Relaxed structures: In0.5Ga0.5As/InAs0.25P0.75 on InP(110)

Each layer is strained to the substrate's lattice, and an alloy is one quasirandom cell.

A superlattice of the two layers (As40Ga16In48P24), relaxed in r2SCAN:
128
Lattice="8.3226 0 0 0 11.77 0 0 0 33.4463" pbc="T T T"
In 8.304 0.013 1.032
As 2.076 4.409 1.009
As 6.246 4.36 1.028
In 4.186 5.934 1.034
In 8.296 5.949 0.98
As 2.179 10.355 1.003
Ga 4.177 11.766 0.998
As 6.141 10.286 1.096
As 4.16 1.293 3.118
As 8.22 7.528 3.072
As 0.007 1.414 3.248
In 2.125 2.936 3.158
In 6.203 2.919 3.205
As 4.265 7.413 3.217
In 2.115 8.929 3.195
Ga 6.205 8.926 3.166
Ga 8.285 0.005 5.242
As 2.19 4.595 5.181
Ga 4.202 5.999 5.228
In 8.287 5.997 5.196
As 6.241 10.344 5.21
Ga 4.194 11.759 5.22
As 6.135 4.476 5.321
As 2.078 10.459 5.325
As 8.216 1.53 7.162
In 2.114 2.95 7.218
Ga 6.202 2.942 7.242
As 4.165 7.519 7.168
As 0.005 7.626 7.249
Ga 2.117 8.94 7.245
Ga 6.215 8.926 7.242
As 4.264 1.416 7.25
As 6.24 4.344 9.249
As 2.187 10.351 9.242
In 8.293 0.001 9.302
As 2.076 4.463 9.338
In 4.197 5.977 9.305
In 8.281 5.984 9.29
As 6.143 10.248 9.339
Ga 4.201 11.75 9.281
As 4.163 1.291 11.382
As 8.218 7.53 11.399
Ga 6.206 8.919 11.443
As 0.009 1.409 11.516
In 2.127 2.941 11.454
In 6.207 2.924 11.46
As 4.27 7.411 11.514
In 2.117 8.931 11.453
Ga 8.28 0.009 13.515
As 2.189 4.601 13.478
Ga 4.211 5.997 13.523
In 8.286 5.997 13.508
As 6.243 10.34 13.485
Ga 4.199 11.759 13.48
As 6.145 4.476 13.587
As 2.076 10.45 13.604
As 4.274 1.482 15.446
As 8.201 1.525 15.444
In 2.096 2.944 15.499
Ga 6.214 2.994 15.547
As 4.176 7.508 15.466
Ga 2.098 8.893 15.513
Ga 6.226 8.928 15.532
As 8.31 7.578 15.586
P 6.228 4.348 17.506
As 2.096 10.229 17.544
P 6.222 10.192 17.547
In 8.261 11.71 17.544
As 2.084 4.422 17.64
In 4.217 5.919 17.575
In 8.257 5.901 17.622
In 4.218 11.756 17.615
P 4.187 1.431 19.72
As 8.301 1.42 19.7
In 6.206 2.97 19.666
P 4.191 7.283 19.726
In 2.077 8.699 19.671
In 6.24 8.791 19.702
In 2.12 2.906 19.764
P 8.288 7.283 19.756
P 2.085 4.366 21.847
P 6.236 4.359 21.805
In 4.17 5.833 21.829
In 8.312 5.824 21.846
As 2.089 10.231 21.791
P 6.23 10.231 21.811
In 4.209 11.758 21.827
In 8.273 11.719 21.856
P 4.181 1.418 23.939
P 8.301 1.426 23.923
In 2.084 2.86 23.902
In 6.236 2.914 23.911
P 4.185 7.289 23.916
P 8.298 7.293 23.93
In 2.087 8.709 23.907
In 6.233 8.789 23.914
As 2.086 4.368 26.038
P 6.234 4.365 26.012
In 4.207 5.878 26.029
In 8.274 5.867 26.04
As 2.089 10.23 26.024
P 6.232 10.223 26.033
In 8.277 11.722 25.998
In 4.205 11.759 26.062
In 6.204 2.966 28.137
In 2.078 8.7 28.137
P 4.19 1.426 28.184
As 8.3 1.426 28.156
In 2.124 2.898 28.194
P 4.188 7.284 28.155
P 8.295 7.277 28.16
In 6.243 8.794 28.159
As 2.092 10.24 30.241
P 2.095 4.356 30.277
P 6.23 4.361 30.265
In 4.165 5.839 30.262
In 8.321 5.82 30.261
P 6.23 10.236 30.265
In 8.277 11.715 30.305
In 4.206 11.758 30.301
In 2.102 2.86 32.345
In 6.225 2.867 32.333
P 4.172 7.302 32.345
P 8.314 7.34 32.314
P 8.315 1.431 32.366
In 2.101 8.758 32.375
In 6.223 8.792 32.361
P 4.175 1.356 32.472
